Relaxed point defects in SrWN3 (P21/c)

Each is one defect in a periodic cell, named by the atoms that it adds and removes. Nearby atoms may have rearranged, and its site needn't be the most stable one. Unless it was free, the lattice is the bulk crystal's, which may come from another functional.

N in place of one W atom (N49Sr16W15, charge +2, atomic moments summing to 0.7 μB), loosely relaxed in r2SCAN:
80
Lattice="9.1083 0 5.3367 9.5333 0 -5.9183 0 11.3477 0" pbc="T T T"
N 9.522 0.402 -5.505
N 9.357 3.352 -5.148
N 7.583 7.353 -4.613
W 9.341 7.573 -4.619
Sr 11.824 10.156 -4.531
N 11.114 1.987 -4.408
Sr 11.963 4.473 -4.439
N 9.997 2.591 -4.255
Sr 7.207 4.412 -4.306
N 9.561 9.257 -3.752
N 9.822 6.076 -3.533
N 9.327 2.48 -3.006
N 14.028 2.149 -2.771
N 13.848 5.275 -2.781
N 8.992 5.477 -2.639
N 4.446 5.21 -2.537
N 4.703 2.092 -2.439
W 13.716 9.423 -1.852
N 11.948 9.609 -1.925
Sr 16.374 1.125 -1.811
Sr 7.244 1.169 -1.765
W 14.42 3.765 -1.795
Sr 11.659 6.81 -1.812
W 9.279 9.475 -1.824
N 7.515 9.721 -1.795
Sr 11.688 1.397 -1.739
W 9.48 3.896 -1.697
N 16.2 3.911 -1.705
N 11.249 4.103 -1.678
Sr 6.968 7.071 -1.726
N 6.852 3.925 -1.575
W 5.082 3.733 -1.541
W 4.213 9.453 -1.525
N 2.413 9.652 -1.474
Sr 2.449 1.447 -1.367
N 9.507 7.847 -0.865
N 14.062 7.814 -0.868
N 14.257 10.923 -0.849
N 9.771 11.053 -0.826
N 4.668 7.825 -0.642
N 4.81 10.918 -0.523
N 13.478 0.379 -0.062
N 13.866 3.514 0.033
N 8.956 0.36 0.07
N 9.15 3.464 0.187
N 4.242 0.441 0.347
N 4.635 3.537 0.344
N 15.811 1.428 0.906
N 11.804 7.291 0.947
Sr 16.111 9.965 0.854
Sr 11.493 10.222 0.924
W 14.099 1.842 0.979
N 7.367 7.307 0.976
W 9.141 7.468 1.015
W 13.558 7.56 0.992
Sr 11.605 4.366 1.068
Sr 6.96 10.061 1.057
N 11.172 1.7 1.214
W 9.395 1.875 1.173
Sr 7.042 4.542 1.231
N 6.742 1.638 1.291
W 4.985 1.907 1.289
N 2.579 7.398 1.306
W 4.347 7.581 1.265
N 9.378 9.126 1.916
N 14.197 6.076 1.97
N 13.849 9.21 1.961
N 9.592 5.923 2.105
N 4.961 6.073 2.238
N 4.731 9.21 2.213
N 8.781 5.288 3.006
N 9.05 2.135 3.119
Sr 11.47 6.656 3.799
W 9.187 9.32 3.802
Sr 6.781 6.964 3.928
N 7.432 9.733 3.906
W 9.237 3.732 4.092
N 10.993 3.991 4.121
N 9.309 7.701 4.707
N 9.375 11.09 4.828
